Relaxed surfaces of KMo2O4 (P-1)

Miller indices refer to the conventional cell with roughly a = 5.8 Å, b = 5.0 Å, c = 6.8 Å, alpha = 82.9°, beta = 77.7°, gamma = 90.0°. A slab's termination, or an adsorbate's site, needn't be the most stable one. Unless it was free, the lattice is the bulk crystal's, which may come from another functional.

A (2-11) slab (16 K, 32 Mo and 64 O atoms), relaxed in r2SCAN:
112
Lattice="8.9963 0 0 -1.4775 9.1894 0 0 0 33.2987" pbc="T T F"
O 1.504 2.622 7.737
O 8.55 0.267 7.919
O 5.526 6.936 8.008
O 3.413 4.712 8.112
Mo 8.652 2.011 8.594
O -0.48 4.067 8.56
Mo 1.572 4.242 8.597
K 6.003 4.488 8.629
Mo 3.553 6.707 8.624
Mo 5.154 8.709 8.55
O 1.509 6.249 8.721
O 3.132 8.713 8.687
O 6.668 1.763 8.791
K 3.871 1.924 9.137
K -0.25 8.11 9.43
O 5.92 8.634 10.324
O 0.502 1.557 10.35
O 2.217 3.926 10.378
O 4.306 6.207 10.412
Mo 0.133 3.603 10.565
Mo 3.839 8.215 10.625
Mo 7.412 1.558 10.743
Mo 2.247 6.126 10.78
O 7.07 3.582 11.106
O 1.823 8.139 11.143
O 5.427 1.073 11.224
O 0.22 5.609 11.198
K 6.631 6.367 11.667
K 3.143 2.894 12.598
O 0.439 3.345 12.594
O 4.203 7.973 12.628
O 7.812 0.843 12.65
O 2.632 5.454 12.72
Mo 7.438 2.837 12.996
Mo 2.174 7.408 13.027
Mo 5.84 0.812 13.24
Mo 0.622 5.403 13.225
O 0.16 7.396 13.449
O 5.491 2.878 13.519
O 3.793 0.351 13.593
O 7.595 4.925 13.623
K 1.088 0.72 13.824
K 5.476 6.736 14.719
O 8.026 2.616 14.933
O 2.808 7.212 14.97
O 6.439 0.117 15.106
O 1.169 4.682 15.06
Mo 0.772 6.737 15.327
Mo 5.999 2.122 15.355
Mo 4.424 0.117 15.524
Mo 8.201 4.699 15.571
O 3.999 2.137 15.851
O 7.791 6.708 15.898
O 6.163 4.183 15.954
O 0.929 8.777 15.952
K 3.437 4.704 16.287
K 0.168 1.374 17.012
O 6.439 1.895 17.345
O 1.198 6.49 17.347
O -0.393 3.941 17.447
O 3.333 8.558 17.401
Mo 4.401 1.378 17.728
Mo -0.819 5.96 17.774
Mo 6.603 3.955 17.944
Mo 1.356 8.53 17.971
O 2.436 1.396 18.239
O 6.162 5.961 18.193
O -0.68 8.054 18.329
O 4.575 3.462 18.366
K 5.648 8.531 18.579
K 2.517 5.358 19.475
O 5.007 1.152 19.675
O -0.188 5.726 19.706
O 7.11 3.199 19.78
O 1.968 7.871 19.85
Mo 2.983 0.674 20.074
Mo 6.762 5.265 20.059
Mo 5.164 3.241 20.302
Mo -0.046 7.859 20.271
O 0.973 0.624 20.579
O 4.79 5.234 20.648
O 3.166 2.733 20.705
K 0.462 3.183 20.701
O 6.921 7.294 20.67
K 4.493 8.9 21.631
O 3.385 0.469 22.101
O 7.174 5.005 22.075
O 5.532 2.495 22.193
O 0.305 7.127 22.156
Mo -0.12 9.141 22.519
Mo 5.189 4.519 22.555
Mo 3.472 2.475 22.733
Mo 7.285 7.052 22.674
O 1.388 2.151 22.921
O 3.103 4.521 22.948
O 6.818 9.06 22.887
O 5.204 6.633 22.974
K 2.378 7.156 23.869
K -0.266 4.154 24.162
O 5.934 4.315 24.507
O -1.004 6.553 24.612
O 0.618 9.018 24.578
K 6.598 1.59 24.67
Mo 2.034 1.836 24.702
O 4.085 2.01 24.739
Mo 3.95 4.066 24.705
Mo 5.971 6.558 24.749
Mo 7.571 8.56 24.675
O 0.193 1.365 25.187
O 5.598 8.331 25.291
O 4.052 5.81 25.38
O 2.102 3.456 25.561

A (1-11) slab (12 K, 24 Mo and 48 O atoms), relaxed in r2SCAN:
84
Lattice="8.1369 0 0 2.513 7.4162 0 0 0 34.7084" pbc="T T F"
O 2.716 1.23 7.792
O 2.546 6.39 7.928
O 5.098 5.647 8.26
Mo 4.108 7.274 8.294
K 7.205 3.985 8.646
Mo 3.422 4.587 9
O 4.741 3.078 9.143
O 1.696 3.608 9.102
Mo 2.936 2.21 9.643
O 1.181 0.752 9.909
K 8.977 7.28 9.987
O 3.875 0.408 10.242
Mo 4.851 6.33 10.449
O 3.06 5.331 10.82
O 6.231 4.886 10.925
Mo 4.465 3.758 11.1
O 2.867 2.524 11.609
O 5.56 2.115 11.825
Mo 4.039 0.754 12.259
K 8.55 1.66 12.32
O 8.014 6.728 12.408
O 4.783 7.104 12.388
K 1.651 4.702 12.936
Mo 6.246 5.742 12.851
O 4.652 4.322 13.078
O 7.221 3.968 13.454
Mo 5.642 2.591 13.899
O 3.833 1.607 14.09
O 6.982 1.031 14.184
Mo 5.189 0.014 14.34
O 6.107 6.138 14.831
O 8.75 5.775 15.118
Mo 7.226 4.394 15.487
K 3.634 5.332 15.464
O 8.657 2.917 15.646
O 5.43 3.435 15.778
Mo 6.864 1.952 16.009
K 2.307 0.989 16.092
O 5.327 0.561 16.354
O 7.928 0.208 16.675
Mo 8.867 6.296 17.156
O 7.069 5.291 17.317
O 2.06 4.707 17.392
Mo 8.398 3.703 17.552
O 6.824 2.375 18.033
O 1.288 2.021 18.354
K 4.309 1.594 18.617
Mo 7.888 0.63 18.699
O 3.698 6.564 18.93
O 8.609 7.082 19.062
K 5.495 4.667 19.244
Mo 1.903 5.605 19.222
O 8.516 4.223 19.591
O 3.021 3.861 19.877
Mo 1.427 2.569 20.368
O 7.77 1.551 20.524
O 2.783 0.976 20.618
Mo 3.487 7.408 20.81
O 10.045 6.03 21.254
O 4.476 5.677 21.63
K 7.478 5.297 21.772
Mo 2.882 4.257 21.857
O 4.345 2.894 22.32
O 1.114 3.271 22.3
K 6.202 0.923 22.388
Mo 2.577 1.829 22.45
O 1.055 0.468 22.883
O 3.749 0.059 23.1
Mo 4.663 6.241 23.608
O 2.898 5.113 23.783
O 6.069 4.668 23.888
Mo 4.278 3.669 24.26
O 2.74 2.175 24.467
K 8.288 2.719 24.721
O 5.435 1.83 24.799
Mo 3.68 0.372 25.065
O 7.432 6.39 25.606
O 4.388 6.921 25.565
Mo 5.707 5.412 25.708
K 10.061 6.013 26.062
Mo 5.021 2.725 26.414
O 4.03 4.352 26.449
O 6.583 3.609 26.781
O 3.9 1.353 26.916

A (101) slab (6 K, 12 Mo and 24 O atoms), relaxed in r2SCAN:
42
Lattice="5.0647 0 0 -1.0788 8.0651 0 0 0 29.0315" pbc="T T F"
O -0.272 3.575 7.337
K 1.768 1.31 8.189
Mo 0.34 4.734 8.44
O 1.257 6.696 8.599
O 2.167 4.336 8.686
Mo 3.079 6.074 9.325
O 3.798 7.981 9.494
O -0.503 4.776 10.162
Mo 0.129 6.769 10.404
O 2.233 0.418 10.898
K 2.798 3.066 11.009
O 2.062 5.863 11.054
Mo 3.073 7.683 11.429
O 4.725 1.553 11.946
O -0.491 6.56 12.332
Mo 1.16 0.413 12.784
O 2.23 2.128 13.341
O 2.041 7.686 13.262
K 1.282 4.94 13.383
Mo 4.145 1.294 13.907
O -0.309 3.19 14.329
O 0.577 0.058 14.703
Mo 1.187 1.954 15.125
K 2.971 6.374 15.648
O 3.102 1.121 15.69
O 2.212 3.628 15.77
Mo 4.172 2.836 16.247
O -0.321 4.754 16.7
O 0.607 1.695 17.086
Mo 1.181 3.63 17.603
K 2.534 0.182 18.022
O 2.191 5.451 17.977
O 3.099 2.831 18.134
Mo 4.124 4.545 18.627
O -0.308 6.538 18.87
O 0.456 3.333 19.537
Mo 1.174 5.24 19.706
O 2.087 6.978 20.346
O 2.997 4.618 20.432
Mo 3.913 6.58 20.592
K 3.564 1.939 20.842
O -0.54 7.739 21.695

A (101) slab (10 K, 20 Mo and 40 O atoms), relaxed in r2SCAN:
70
Lattice="5.0647 0 0 -1.0788 8.0651 0 0 0 38.4828" pbc="T T F"
O -0.007 3.549 7.328
K 2.034 1.297 8.174
Mo 0.602 4.716 8.425
O 1.518 6.681 8.587
O 2.431 4.323 8.669
Mo 3.342 6.059 9.31
O -1.005 7.965 9.481
O -0.239 4.761 10.146
Mo 0.392 6.754 10.389
O 2.496 0.404 10.886
K 3.058 3.059 10.999
O 2.324 5.848 11.038
Mo 3.336 7.668 11.416
O -0.074 1.538 11.927
O -0.227 6.544 12.316
Mo 1.424 0.395 12.766
O 2.49 2.105 13.32
O 2.304 7.671 13.253
K 1.557 4.95 13.384
Mo 4.408 1.282 13.885
O -0.052 3.184 14.289
O 0.839 0.054 14.687
Mo 1.446 1.957 15.102
O 3.361 1.131 15.678
O 2.481 3.656 15.713
K 3.213 6.403 15.715
Mo 4.426 2.858 16.215
O -0.046 4.778 16.672
O 0.85 1.701 17.066
Mo 1.44 3.62 17.53
K 2.666 0.106 18.047
O 3.385 2.821 18.041
O 2.499 5.342 18.057
Mo 4.418 4.525 18.632
O -0.048 6.437 19.026
O 0.849 3.309 19.457
Mo 1.449 5.221 19.851
K 4.279 1.575 20.435
O 3.368 4.404 20.426
O 2.482 6.925 20.442
Mo -0.638 6.126 20.953
O -0.048 8.044 21.417
O 0.847 4.968 21.811
Mo 1.44 6.888 22.268
O 3.584 0.55 22.805
K 2.654 3.343 22.768
O 3.386 6.089 22.769
Mo -0.644 7.789 23.38
O 1.041 1.627 23.796
O 0.854 6.562 24.194
Mo 2.537 0.399 24.597
K 4.309 4.796 25.098
O 3.562 2.075 25.23
O 3.377 7.641 25.162
Mo 0.456 1.286 25.717
O 1.029 3.202 26.166
O 1.954 0.143 26.556
Mo 2.531 2.077 27.067
O 3.542 3.898 27.445
K 2.808 6.687 27.484
O 4.449 1.277 27.597
Mo 0.41 2.992 28.094
O 1.041 4.985 28.337
O 1.807 1.781 29.002
Mo 2.524 3.687 29.173
O 3.435 5.423 29.814
O 4.348 3.065 29.896
Mo 0.199 5.03 30.058
K 4.911 0.384 30.309
O 0.809 6.197 31.155

A (01-3) slab (14 K, 28 Mo and 56 O atoms), relaxed in r2SCAN:
98
Lattice="5.7408 0 0 1.9344 17.7586 0 0 0 33.2565" pbc="T T F"
K 5.395 12.716 8.057
O 5.68 10.271 9.207
O 1.433 12.598 9.806
O 2.8 9.317 9.854
K 5.768 17.517 9.998
O 4.276 12.502 10.239
Mo 4.205 10.47 10.33
Mo 1.596 10.749 10.439
O 5.863 14.958 10.64
O 3 14.837 11.014
Mo 2.667 12.809 11.482
Mo 5.836 13.086 11.459
O 5.789 10.918 11.707
K 4.057 4.516 11.877
O 7.307 17.157 11.903
O 2.888 10.76 12.009
O 4.443 17.182 12.066
Mo 7.15 15.054 12.276
Mo 4.582 15.179 12.264
O 4.176 1.88 12.56
O 4.298 13.247 12.795
O 1.286 1.784 12.88
O 7.126 13.174 13.077
Mo 2.814 17.649 13.382
Mo 6 17.744 13.4
K 4.274 8.996 13.528
O 2.974 15.614 13.625
O 5.597 4.105 13.798
O 5.858 15.608 13.778
O 2.738 4.115 13.954
Mo 5.45 2.001 14.189
Mo 2.886 2.111 14.182
K 1.309 10.856 14.19
O 4.406 6.561 14.445
O 2.487 0.196 14.699
O 1.515 6.487 14.768
O 5.341 0.12 15.008
Mo 1.105 4.59 15.267
Mo 4.288 4.686 15.291
K 4.478 13.711 15.368
O 1.266 2.566 15.534
O 4.137 2.558 15.692
O 5.84 8.832 15.679
O 2.972 8.832 15.828
K 7.389 15.466 16.002
Mo 5.677 6.706 16.071
Mo 3.115 6.817 16.06
O 4.64 11.265 16.356
O 2.709 4.901 16.581
O 1.756 11.189 16.676
O 5.566 4.825 16.9
Mo 1.35 9.273 17.196
Mo 4.529 9.385 17.186
K 2.817 0.624 17.255
O 1.493 7.258 17.429
O 4.366 7.258 17.577
O 6.069 13.532 17.564
O 3.199 13.525 17.723
K 5.728 2.379 17.889
Mo 5.918 11.404 17.966
Mo 3.36 11.501 17.99
O 4.865 15.97 18.248
O 2.951 9.603 18.489
O 1.978 15.894 18.557
O 5.8 9.53 18.812
K 3.156 5.235 19.066
Mo 1.579 13.98 19.075
Mo 4.756 14.089 19.068
O 1.727 11.975 19.303
O 4.348 0.482 19.478
O 4.609 11.985 19.459
O 1.492 0.476 19.631
K 5.932 7.094 19.728
Mo 6.14 16.105 19.856
Mo 3.585 16.2 19.875
O 3.08 2.916 20.179
O 3.18 14.306 20.377
O 5.908 2.844 20.462
O 6.03 14.211 20.696
Mo 5.624 0.911 20.992
Mo 3.056 1.036 20.981
O 1.577 5.33 21.247
O 1.957 16.667 21.19
K 6.149 11.574 21.379
O 4.834 16.692 21.354
O 4.418 5.172 21.55
Mo 4.37 3.004 21.798
Mo 1.798 3.281 21.774
O 1.465 1.253 22.242
O 4.343 1.132 22.616
Mo 2.869 5.341 22.817
Mo 6.001 5.62 22.927
O 5.93 3.588 23.018
K 6.373 16.331 23.258
O 1.665 6.774 23.402
O 3.032 3.492 23.45
O 4.526 5.819 24.05
K 4.811 3.374 25.2

A (102) slab (8 K, 16 Mo and 32 O atoms), relaxed in r2SCAN:
56
Lattice="5.0647 0 0 -0.8116 12.261 0 0 0 29.5528" pbc="T T F"
K 1.677 9.659 7.928
O 3.755 5.809 8.195
O 1.125 7.357 8.799
O 3.673 8.607 9.224
Mo 0.123 5.836 9.356
Mo 2.909 6.799 9.883
O 1.677 4.911 10.007
O 1.134 9.756 10.375
Mo 0.064 7.983 10.557
K 2.687 2.452 10.859
O 3.748 10.968 10.978
Mo 2.907 9.046 11.112
O 4.376 6.087 11.176
O 1.86 7.401 11.593
O 2.133 0.071 11.78
Mo 0.278 10.681 12.146
O 4.715 1.352 12.251
O -0.575 8.732 12.325
K 1.195 5.037 12.635
Mo 3.131 11.764 12.788
O 2.042 9.931 12.87
Mo 1.1 0.584 13.505
O 2.198 2.418 13.499
O -0.482 11.019 14.044
K 3.203 7.288 14.083
Mo 3.96 1.663 14.17
O -0.227 3.559 14.209
O 2.11 12.242 14.512
O 2.41 4.838 15.041
O 0.494 1.26 15.344
Mo 1.372 3.156 15.382
O -0.062 6.061 15.509
K 1.318 9.792 15.47
Mo 4.232 4.235 16.048
O 3.134 2.401 16.054
O 2.479 7.149 16.682
Mo 1.389 5.316 16.765
K 3.325 12.043 16.917
O 0.03 8.348 17.228
O 0.617 3.467 17.301
Mo 4.242 6.399 17.407
O 3.199 4.748 17.772
O 2.66 9.679 17.96
Mo 1.613 8.034 18.441
O 0.145 10.993 18.377
O 0.772 6.112 18.575
K 2.645 2.367 18.694
Mo 4.457 9.097 18.996
O 3.386 7.324 19.178
O 2.844 12.169 19.546
Mo 1.612 10.281 19.67
Mo -0.667 11.244 20.197
O 0.848 8.473 20.329
O 3.396 9.723 20.754
O 0.766 11.271 21.358
K 2.843 7.421 21.625

A (01-2) slab (10 K, 20 Mo and 40 O atoms), relaxed in r2SCAN:
70
Lattice="5.7408 0 0 1.6986 13.2034 0 0 0 31.7446" pbc="T T F"
K 5.149 8.035 8.084
O 5.438 5.39 8.849
O 2.558 4.348 9.349
O 1.192 7.597 9.783
Mo 3.966 5.417 9.986
Mo 1.354 5.677 10.138
O 4.034 7.437 10.198
K 5.521 12.54 10.685
O 5.622 9.811 10.946
O 2.76 9.634 11.297
O 5.547 5.655 11.418
Mo 2.425 7.563 11.472
Mo 5.593 7.838 11.487
O 2.648 5.456 11.693
O 7.061 11.802 12.509
Mo 6.908 9.668 12.574
Mo 4.341 9.795 12.579
O 4.202 11.804 12.675
O 4.055 7.807 12.833
K 4.035 3.49 12.935
O 1.141 7.692 13.103
O 4.171 0.937 13.501
O 1.279 0.819 13.811
K 1.067 5.236 13.855
O 2.734 10.033 13.994
Mo 2.571 12.075 14.036
O 5.618 10 14.144
Mo 5.756 12.164 14.072
O 5.604 3.01 15.044
Mo 5.442 0.85 15.132
Mo 2.881 0.961 15.137
O 2.736 2.988 15.191
K 4.253 7.884 15.436
O 4.176 12.193 15.38
O 7.031 12.073 15.686
O 4.402 5.324 16.059
K 1.439 9.513 16.309
O 1.517 5.204 16.364
O 1.258 1.206 16.553
Mo 1.113 3.233 16.607
Mo 4.292 3.344 16.613
O 4.131 1.184 16.701
O 5.815 7.397 17.601
Mo 5.677 5.234 17.672
Mo 3.121 5.323 17.708
O 2.959 7.365 17.751
O 2.715 3.375 17.934
K 4.626 12.161 17.889
O 5.564 3.257 18.243
O 4.551 9.705 18.641
K 5.7 0.704 18.809
O 1.638 9.591 18.911
O 1.491 5.593 19.07
O 4.372 5.596 19.236
Mo 1.351 7.603 19.166
Mo 4.525 7.729 19.171
O 3.044 11.942 20.052
Mo 5.84 9.56 20.257
Mo 3.268 9.835 20.273
O 5.887 11.743 20.326
O 2.933 7.763 20.448
O 5.811 7.586 20.799
K 5.912 4.857 21.06
O 1.659 9.96 21.546
Mo 4.338 11.72 21.607
Mo 1.727 11.981 21.758
O 4.5 9.801 21.962
O 3.134 13.049 22.396
O 5.995 12.007 22.896
K 6.284 9.363 23.66

A (102) slab (8 K, 16 Mo and 32 O atoms), relaxed in r2SCAN:
56
Lattice="5.0647 0 0 -0.8116 12.261 0 0 0 27.4089" pbc="T T F"
K 3.511 0.802 7.303
O -0.051 6.247 7.867
O 1.383 9.507 7.947
O 3.813 11.055 8.329
Mo 0.447 7.77 8.51
Mo 3.229 9.175 8.815
O 2.35 7.435 8.933
O 1.368 12.212 9.248
O 4.732 1.315 9.594
K 1.542 4.65 9.564
Mo 0.294 10.419 9.58
O -0.305 8.463 10.143
Mo 3.197 11.756 10.226
O 2.22 9.886 10.434
O 2.198 2.398 10.81
Mo 1.116 0.573 10.869
Mo 3.979 1.715 11.488
O -0.213 3.632 11.46
O -0.395 11.01 11.469
K 2.959 7.305 11.562
O 2.974 0.024 11.907
O 2.393 4.888 12.325
O 0.51 1.301 12.677
Mo 1.354 3.212 12.653
O -0.061 6.142 12.851
K 1.32 9.821 13.002
O 3.137 2.476 13.306
Mo 4.22 4.3 13.323
Mo 1.379 5.338 14.086
O 2.462 7.162 14.103
K 3.468 12.078 14.407
O 0.595 3.496 14.558
O 0.025 8.337 14.732
Mo 4.245 6.426 14.756
O 3.206 4.75 15.084
O 2.625 9.614 15.502
K 2.64 2.333 15.847
O 0.748 6.006 15.949
Mo 1.62 7.923 15.921
O 0.118 10.889 15.94
Mo -0.581 9.065 16.54
O 3.401 7.24 16.599
O 2.567 12.013 16.975
Mo 1.591 10.143 17.183
O 0.84 1.175 17.265
K 4.057 4.988 17.845
O 0.867 8.323 17.815
Mo -0.571 11.48 17.829
O 3.42 9.687 18.161
O 3.249 2.203 18.476
Mo 2.37 0.463 18.594
Mo 0.087 1.868 18.899
O 0.974 10.844 19.08
O 4.216 0.131 19.462
O 0.585 3.391 19.541
K 2.089 8.836 20.106

A (01-3) slab (14 K, 28 Mo and 56 O atoms), relaxed in r2SCAN with the first 46 atoms held:
98
Lattice="5.7408 0 0 1.9344 17.7586 0 0 0 31.3631" pbc="T T F"
O 4.187 1.885 12.563
O 4.179 13.286 12.796
O 1.277 1.796 12.887
O 7.01 13.197 13.119
Mo 4.054 0.005 13.382
Mo 2.803 17.644 13.398
K 4.288 8.995 13.46
O 2.963 15.634 13.648
O 5.604 4.134 13.783
O 5.829 15.64 13.793
O 2.729 4.14 13.928
K 1.405 10.779 14.116
Mo 5.445 2.01 14.194
Mo 2.89 2.131 14.179
O 4.423 6.577 14.457
O 2.481 0.219 14.689
O 1.513 6.488 14.78
O 5.312 0.13 15.013
Mo 1.104 4.577 15.291
Mo 4.29 4.697 15.276
K 4.523 13.687 15.354
O 1.265 2.567 15.542
O 4.13 2.573 15.686
O 5.84 8.825 15.677
O 2.965 8.831 15.821
K 7.381 15.47 16.009
Mo 5.681 6.702 16.087
Mo 3.125 6.822 16.072
O 4.658 11.269 16.35
O 2.717 4.911 16.583
O 1.749 11.179 16.674
O 5.548 4.822 16.906
K 2.825 0.62 17.247
Mo 1.34 9.268 17.185
Mo 4.525 9.388 17.169
O 1.5 7.259 17.435
O 4.366 7.265 17.58
O 6.076 13.517 17.57
O 3.201 13.523 17.715
K 5.683 2.403 17.903
Mo 5.916 11.394 17.981
Mo 3.361 11.514 17.965
O 4.894 15.96 18.244
O 2.952 9.602 18.476
O 1.984 15.871 18.567
O 5.783 9.513 18.8
K 5.419 12.66 8.006
O 4.133 7.735 8.432
O 1.32 7.618 8.529
O 5.624 10.266 8.753
O 2.756 10.344 8.945
Mo 5.511 8.436 9.483
Mo 2.631 8.501 9.593
K 5.765 17.392 9.929
O 7.055 12.484 9.994
O 4.22 12.478 10.208
Mo 1.222 10.41 10.357
Mo 4.302 10.415 10.393
O 5.869 14.94 10.665
O 4.125 8.296 10.973
O 1.193 8.4 11.039
O 2.976 14.857 10.988
Mo 2.573 12.958 11.484
Mo 5.754 13.046 11.494
K 3.89 4.172 11.682
O 2.743 10.909 11.749
O 5.642 10.908 11.887
O 7.303 17.188 11.906
O 4.439 17.2 12.063
Mo 7.142 15.067 12.296
Mo 4.583 15.178 12.283
K 6.313 6.447 12.49
K 3.657 4.952 18.873
Mo 1.58 13.979 19.08
Mo 4.763 14.09 19.067
O 1.725 11.957 19.3
O 4.328 0.491 19.476
O 4.602 11.969 19.457
O 1.487 0.49 19.614
K 6.08 7.226 19.681
Mo 6.15 16.111 19.869
Mo 3.59 16.2 19.879
O 3.037 2.999 20.324
O 5.845 3.103 20.39
O 3.188 14.301 20.375
O 6.036 14.217 20.698
Mo 3.007 0.988 21.006
Mo 5.668 0.984 20.97
O 1.943 16.679 21.155
K 6.139 11.765 21.434
O 4.85 16.673 21.369
Mo 1.598 2.898 21.77
Mo 4.46 2.963 21.88
O 1.473 1.055 22.418
O 4.346 1.133 22.61
O 2.909 3.781 22.834
O 5.837 3.664 22.931
K 6.486 16.497 23.357

A (01-3) slab (20 K, 40 Mo and 80 O atoms), relaxed in r2SCAN with the first 46 atoms held:
140
Lattice="5.7408 0 0 1.9344 17.7586 0 0 0 37.0434" pbc="T T F"
O 1.265 2.567 15.542
O 4.13 2.573 15.686
O 5.84 8.825 15.677
O 2.965 8.831 15.821
K 7.381 15.47 16.009
Mo 5.681 6.702 16.087
Mo 3.125 6.822 16.072
O 4.658 11.269 16.35
O 2.717 4.911 16.583
O 1.749 11.179 16.674
O 5.548 4.822 16.906
K 2.825 0.62 17.247
Mo 1.34 9.268 17.185
Mo 4.525 9.388 17.169
O 1.5 7.259 17.435
O 4.366 7.265 17.58
O 6.076 13.517 17.57
O 3.201 13.523 17.715
K 5.683 2.403 17.903
Mo 5.916 11.394 17.981
Mo 3.361 11.514 17.965
O 4.894 15.96 18.244
O 2.952 9.602 18.476
O 1.984 15.871 18.567
O 5.783 9.513 18.8
K 3.06 5.311 19.141
Mo 1.576 13.96 19.078
Mo 4.761 14.08 19.063
O 1.736 11.951 19.329
O 4.377 0.45 19.464
O 4.602 11.957 19.473
O 1.502 0.456 19.608
K 5.918 7.095 19.796
Mo 6.152 16.085 19.874
Mo 3.597 16.205 19.859
O 3.196 2.893 20.137
O 3.188 14.294 20.37
O 6.027 2.804 20.461
O 6.019 14.205 20.693
Mo 5.618 0.893 20.971
Mo 3.063 1.013 20.956
K 3.296 10.003 21.034
O 1.972 16.642 21.222
O 4.613 5.141 21.357
O 4.838 16.648 21.367
O 1.738 5.147 21.502
K 5.481 12.613 8.004
O 1.462 7.651 8.492
O 4.281 7.573 8.552
O 5.697 10.221 8.762
O 2.842 10.313 8.958
Mo 5.837 8.392 9.5
Mo 3.003 8.482 9.633
K 5.766 17.37 9.926
O 7.096 12.458 10.008
O 4.264 12.465 10.211
Mo 1.278 10.364 10.369
Mo 4.364 10.41 10.398
O 5.902 14.916 10.676
O 1.499 8.357 11.025
O 3.018 14.844 10.993
O 4.451 8.316 11.057
Mo 2.621 12.944 11.483
Mo 5.8 13.023 11.507
K 3.854 4.182 11.682
O 2.801 10.906 11.758
O 5.712 10.894 11.897
O 7.311 17.172 11.9
O 4.46 17.174 12.064
Mo 4.618 15.147 12.295
Mo 7.178 15.053 12.3
K 6.182 6.609 12.528
O 4.175 1.86 12.555
O 4.222 13.237 12.823
O 1.29 1.795 12.88
O 7.086 13.183 13.12
Mo 2.82 17.64 13.368
Mo 6 17.741 13.394
K 4.157 9.238 13.524
O 2.991 15.634 13.655
O 5.592 4.157 13.754
O 5.865 15.626 13.803
O 2.731 4.132 13.941
K 1.365 10.848 14.132
Mo 5.448 2.007 14.18
Mo 2.888 2.099 14.18
O 4.409 6.603 14.455
O 2.492 0.198 14.701
O 1.521 6.489 14.783
O 5.346 0.13 15.002
Mo 1.102 4.566 15.283
Mo 4.287 4.695 15.274
K 4.506 13.72 15.36
K 6.171 11.753 21.684
Mo 4.456 3.02 21.769
Mo 1.9 3.149 21.76
O 3.397 7.585 22.041
O 1.482 1.226 22.261
O 6.252 7.517 22.342
O 4.334 1.112 22.588
Mo 5.855 5.616 22.863
Mo 3.296 5.708 22.863
K 3.571 14.625 22.912
O 6.012 3.583 23.103
O 4.813 9.847 23.24
O 3.152 3.558 23.289
O 1.945 9.84 23.389
K 6.52 16.235 23.519
Mo 4.677 7.732 23.649
Mo 2.117 7.834 23.675
O 3.592 12.291 23.923
O 1.712 5.92 24.163
O 6.456 12.237 24.22
K 2.561 1.106 24.515
O 4.568 5.855 24.489
Mo 6.059 10.326 24.748
Mo 3.499 10.421 24.744
O 6.217 8.299 24.98
O 3.367 8.301 25.143
O 4.965 14.579 25.146
O 2.136 14.567 25.286
K 4.889 3.532 25.361
Mo 4.877 12.451 25.536
Mo 2.315 12.529 25.561
O 1.919 10.629 26.05
O 3.437 17.116 26.018
O 6.226 17.158 25.987
O 4.775 10.558 26.367
Mo 6.314 15.063 26.645
Mo 3.659 15.109 26.675
O 6.414 13.009 26.833
O 3.582 13.015 27.035
K 4.912 8.104 27.117
Mo 1.934 16.992 27.41
Mo 4.841 17.082 27.543
O 2.094 15.16 28.085
O 4.981 15.252 28.282
O 4.462 0.142 28.492
O 1.541 0.064 28.551
K 5.197 12.861 29.039

A (01-2) slab (10 K, 20 Mo and 40 O atoms), relaxed in r2SCAN with the first 28 atoms held:
70
Lattice="5.7408 0 0 1.6986 13.2034 0 0 0 29.9528" pbc="T T F"
O 5.604 3.006 12.873
Mo 5.445 0.845 12.975
Mo 2.89 0.966 12.977
O 2.729 2.991 13.017
O 4.179 12.205 13.209
K 4.288 7.863 13.251
O 7.01 12.071 13.516
O 4.423 5.327 13.89
O 1.513 5.192 14.198
K 1.405 9.534 14.155
O 1.265 1.203 14.389
Mo 1.104 3.228 14.429
Mo 4.29 3.349 14.431
O 4.13 1.189 14.533
O 5.84 7.377 15.42
Mo 5.681 5.217 15.522
Mo 3.125 5.338 15.524
O 2.965 7.362 15.564
O 2.717 3.373 15.755
K 4.523 12.235 15.797
O 5.548 3.239 16.063
O 4.658 9.699 16.437
K 5.683 0.702 16.702
O 1.749 9.564 16.744
O 1.5 5.575 16.936
Mo 1.34 7.599 16.976
Mo 4.525 7.72 16.978
O 4.366 5.56 17.08
O 4.24 7.245 8.13
O 1.421 7.272 8.121
K 5.431 12.247 8.337
O 5.657 9.786 8.772
O 2.8 9.846 8.981
Mo 5.794 7.869 9.215
Mo 2.961 7.935 9.356
O 7.05 11.808 10.332
Mo 4.321 9.727 10.422
Mo 6.976 9.686 10.381
O 4.22 11.785 10.53
O 4.414 7.519 10.713
O 1.451 7.601 10.727
K 3.888 3.32 10.775
O 4.175 0.936 11.336
O 1.279 0.827 11.649
O 2.764 10.02 11.832
K 6.288 5.535 11.924
Mo 2.577 12.074 11.863
Mo 5.757 12.159 11.891
O 5.671 9.986 11.969
K 3.682 3.031 18.029
O 5.998 11.783 17.983
Mo 5.912 9.61 18.062
Mo 3.351 9.695 18.089
O 3.164 11.749 18.121
O 2.951 7.738 18.303
O 5.795 7.63 18.616
O 2.778 0.964 19.226
O 5.556 1.047 19.24
K 6.082 5.246 19.178
O 1.708 9.984 19.423
Mo 1.607 12.042 19.531
O 4.618 9.961 19.621
Mo 4.693 12.083 19.572
Mo 1.269 0.63 20.597
Mo 4.176 0.697 20.738
O 3.128 11.923 20.972
O 6.012 11.983 21.181
K 6.238 9.523 21.616
O 2.809 1.293 21.832
O 5.73 1.32 21.823
